Relaxed surfaces of KGa2F6 (Fm-3m)

Miller indices refer to the conventional cell with roughly a = 8.1 Å. A slab's termination, or an adsorbate's site, needn't be the most stable one. Unless it was free, the lattice is the bulk crystal's, which may come from another functional.

A (311) slab (60 F, 20 Ga and 10 K atoms), relaxed in r2SCAN with the first 34 atoms held:
90
Lattice="5.6496 0 0 0 18.7377 0 0 0 27.605" pbc="T T F"
F 1.412 2.129 11.996
F 4.237 2.129 11.996
F 2.825 6.814 11.996
F 1.412 11.498 11.996
F 4.237 11.498 11.996
F 0 16.183 11.996
Ga 0 3.407 12.598
Ga 2.825 12.776 12.598
K 0 0 13.2
F 2.825 0 13.2
F 1.412 4.684 13.2
F 4.237 4.684 13.2
F 0 9.369 13.2
K 2.825 9.369 13.2
F 1.412 14.053 13.2
F 4.237 14.053 13.2
Ga 2.825 5.962 13.803
Ga 0 15.331 13.803
F 0 2.555 14.405
F 1.412 7.24 14.405
F 4.237 7.24 14.405
F 2.825 11.924 14.405
F 1.412 16.608 14.405
F 4.237 16.608 14.405
Ga 0 8.517 15.007
Ga 2.825 17.886 15.007
F 1.412 0.426 15.609
F 4.237 0.426 15.609
K 0 5.11 15.609
F 2.825 5.11 15.609
F 1.412 9.795 15.609
F 4.237 9.795 15.609
F 0 14.479 15.609
K 2.825 14.479 15.609
Ga 2.825 2.612 7.437
Ga 0 5.198 7.817
F 1.458 3.801 8.206
F 4.191 3.801 8.206
F 1.48 13.939 8.28
F 4.17 13.939 8.28
K 0 8.58 8.421
K 2.825 18.105 8.372
F 2.825 8.814 8.718
F 0 17.887 8.674
Ga 2.825 14.64 9.194
F 1.472 6.632 9.643
F 4.178 6.632 9.643
F 2.825 1.565 9.757
F 0 10.832 9.76
F 1.529 15.987 9.782
F 4.121 15.987 9.782
Ga 2.825 7.735 10.181
K 0 13.32 10.283
Ga 0 17.117 10.309
K 2.825 4.416 10.482
F 2.825 13.648 10.793
F 0 4.127 10.964
F 1.428 8.939 11.041
F 4.222 8.939 11.041
F 1.405 18.345 10.979
F 4.244 18.345 10.979
Ga 0 10.169 11.435
Ga 2.825 0.914 11.467
Ga 2.825 11.073 16.207
Ga 0 1.74 16.307
F 1.426 2.941 16.514
F 4.224 2.941 16.514
F 1.411 12.387 16.484
F 4.238 12.387 16.484
F 0 7.737 16.593
F 2.825 16.913 16.673
Ga 0 13.483 17.327
Ga 2.825 4.14 17.475
F 1.418 5.222 17.827
F 4.231 5.222 17.827
F 1.507 14.673 17.817
F 4.143 14.673 17.817
F 0 0.961 17.901
F 2.825 10.432 17.857
Ga 2.825 15.999 18.405
K 0 9.637 18.515
F 0 12.493 18.781
F 2.825 2.997 18.852
K 2.825 0.535 19.02
F 1.518 16.886 19.191
F 4.132 16.886 19.191
F 1.399 7.659 19.544
F 4.25 7.659 19.544
Ga 0 5.962 19.697
Ga 2.825 8.223 20.766

A (311) slab (30 F, 10 Ga and 5 K atoms), relaxed in r2SCAN with the first 19 atoms held:
45
Lattice="5.6496 0 0 -2.8248 9.3688 0 0 0 28.8095" pbc="T T F"
Ga 0 6.814 11.996
F 2.825 3.407 12.598
F -1.412 8.091 12.598
F 1.412 8.091 12.598
Ga 0 0 13.2
F 1.412 1.278 13.803
F 4.237 1.278 13.803
F 0 5.962 13.803
K 2.825 5.962 13.803
Ga 2.825 2.555 14.405
F 1.412 3.833 15.007
F 4.237 3.833 15.007
F 2.825 8.517 15.007
Ga 0 5.11 15.609
K 0 1.703 16.212
F 2.825 1.703 16.212
F -1.412 6.388 16.212
F 1.412 6.388 16.212
Ga 2.825 7.665 16.814
F 0 3.421 7.631
Ga 0 1.985 8.786
K 0 5.589 8.759
F 2.825 5.482 9.322
F 1.482 3.23 10.218
F 4.168 3.23 10.218
F 0 7.613 10.39
Ga 2.825 4.369 10.743
K 2.825 0.92 10.988
F 0 0.745 11.585
F -1.415 5.568 11.616
F 1.415 5.568 11.616
F -1.516 8.767 17.411
F 1.516 8.767 17.411
F 0 4.615 17.527
F 2.825 6.513 18.462
F 1.266 2.438 18.591
F 4.384 2.438 18.591
Ga 2.825 0.983 18.778
K 0 7.152 18.822
Ga 0 3.661 19.113
F 1.425 4.565 19.995
F 4.225 4.565 19.995
Ga 2.825 5.964 20.263
F -1.484 6.918 20.912
F 1.484 6.918 20.912

A (100) slab (36 F, 12 Ga and 6 K atoms), relaxed in r2SCAN with the first 24 atoms held:
54
Lattice="5.6496 0 0 0 11.2992 0 0 0 27.5447" pbc="T T F"
F 2.825 0 11.775
F 0 2.825 11.775
K 2.825 2.825 11.775
F 2.825 5.65 11.775
F 0 8.474 11.775
K 2.825 8.474 11.775
Ga 2.825 0 13.772
F 1.412 1.412 13.772
F 4.237 1.412 13.772
Ga 0 2.825 13.772
F 1.412 4.237 13.772
F 4.237 4.237 13.772
Ga 2.825 5.65 13.772
F 1.412 7.062 13.772
F 4.237 7.062 13.772
Ga 0 8.474 13.772
F 1.412 9.887 13.772
F 4.237 9.887 13.772
K 0 0 15.77
F 2.825 0 15.77
F 0 2.825 15.77
K 0 5.65 15.77
F 2.825 5.65 15.77
F 0 8.474 15.77
K 0 11.153 7.798
F 2.825 10.998 7.988
F 0 8.595 8.058
Ga 0 2.947 9.166
F 1.528 4.601 9.552
F 4.121 4.601 9.552
F 1.483 1.221 9.809
F 4.167 1.221 9.809
Ga 0 8.508 9.834
Ga 2.825 11.258 9.792
Ga 2.825 5.804 9.913
F 1.496 7.187 9.887
F 4.154 7.187 9.887
F 1.415 9.843 10
F 4.235 9.843 10
F 1.411 7.017 17.543
F 4.239 7.017 17.543
Ga 0 2.977 17.636
F 1.331 4.36 17.656
F 4.319 4.36 17.656
Ga 2.825 5.683 17.708
Ga 0 8.436 17.747
F 1.343 9.698 17.736
F 4.307 9.698 17.736
F 1.297 1.771 17.988
F 4.352 1.771 17.988
Ga 2.825 0.121 18.393
F 2.825 5.769 19.484
F 0 8.172 19.55
K 2.825 8.326 19.745

A (210) slab (36 F, 12 Ga and 6 K atoms), relaxed in r2SCAN with the first 27 atoms held:
54
Lattice="7.9898 0 0 -3.9949 8.9328 0 0 0 27.1727" pbc="T T F"
F 1.997 3.573 11.353
F 5.992 3.573 11.353
Ga -1.997 8.04 11.353
F 0 8.04 11.353
Ga 1.997 8.04 11.353
F 3.995 8.04 11.353
F 1.997 0.893 12.246
F 5.992 0.893 12.246
K 3.995 5.36 12.246
F 0 2.68 13.14
Ga 1.997 2.68 13.14
F 3.995 2.68 13.14
Ga 5.992 2.68 13.14
F -1.997 7.146 13.14
F 1.997 7.146 13.14
K 3.995 0 14.033
F -1.997 4.466 14.033
F 1.997 4.466 14.033
F 1.997 1.787 14.926
F 5.992 1.787 14.926
Ga -1.997 6.253 14.926
F 0 6.253 14.926
Ga 1.997 6.253 14.926
F 3.995 6.253 14.926
K 0 3.573 15.82
F -1.997 8.04 15.82
F 1.997 8.04 15.82
F -1.407 5.655 8.321
K -0.004 7.763 8.496
F 6.438 3.057 8.832
Ga 1.956 4.518 9.473
F 4.082 4.638 9.61
Ga 5.926 4.581 9.618
F -2.022 8.798 9.696
F 2.011 8.826 9.706
K -0.023 1.622 10.236
F 2.003 6.291 10.595
F -1.954 6.173 10.751
F 4.175 0.925 16.585
F -0.221 1.123 16.728
F -1.959 5.378 16.663
F 1.847 5.412 16.691
Ga 5.997 0.807 16.788
Ga 2.195 0.444 17.394
F 5.894 2.786 17.772
F 1.901 2.846 18.059
F 3.922 4.662 18.194
F -0.116 4.532 18.335
Ga 5.886 4.513 18.298
F 6.013 0.006 18.41
Ga 1.93 4.576 18.353
K 3.827 7.454 19.393
F -2.198 5.55 19.719
F 1.996 5.644 19.744

A (211) slab (42 F, 14 Ga and 7 K atoms), relaxed in r2SCAN with the first 23 atoms held:
63
Lattice="5.6496 0 0 0 13.8387 0 0 0 26.9763" pbc="T T F"
K 0 0 11.857
F 2.825 0 11.857
Ga 0 3.46 11.857
F 2.825 6.919 11.857
Ga 0 10.379 11.857
F 1.412 4.613 12.673
F 4.237 4.613 12.673
F 1.412 11.532 12.673
F 4.237 11.532 12.673
F 0 2.306 13.488
Ga 2.825 5.766 13.488
F 0 9.226 13.488
K 2.825 9.226 13.488
Ga 2.825 12.685 13.488
F 1.412 0 14.304
F 4.237 0 14.304
F 1.412 6.919 14.304
F 4.237 6.919 14.304
Ga 0 1.153 15.119
K 0 4.613 15.119
F 2.825 4.613 15.119
Ga 0 8.073 15.119
F 2.825 11.532 15.119
F 5.618 6.572 7.271
F 0.109 13.01 7.55
Ga 5.522 0.978 7.907
K 4.19 4.709 8.297
Ga 0.056 8.031 8.359
K 2.186 11.948 8.653
F 2.788 2.791 9.092
F 2.831 9.479 9.059
F 1.473 7.177 9.543
F 4.055 0.325 9.564
F 1.397 0.441 9.636
F 4.22 7.189 9.556
Ga 2.793 1.469 10.295
F 5.639 4.367 10.346
Ga 2.834 8.179 10.301
F 0.063 11.451 10.447
F 1.433 9.214 11.331
F 4.225 9.224 11.329
F 4.25 2.249 11.352
F 1.449 2.285 11.431
F 1.449 2.328 15.545
F 4.25 2.364 15.624
F 1.433 9.237 15.646
F 4.225 9.228 15.647
F 0.063 7.001 16.53
F 5.639 0.245 16.63
Ga 2.793 3.144 16.682
Ga 2.834 10.273 16.675
F 1.397 4.172 17.34
F 4.055 4.288 17.412
F 1.473 11.274 17.433
F 4.22 11.262 17.42
F 2.788 1.822 17.884
F 2.831 8.973 17.917
K 2.186 6.504 18.323
Ga 0.056 10.42 18.617
K 4.19 13.742 18.68
Ga 5.522 3.635 19.069
F 0.109 5.442 19.426
F 5.618 11.879 19.705
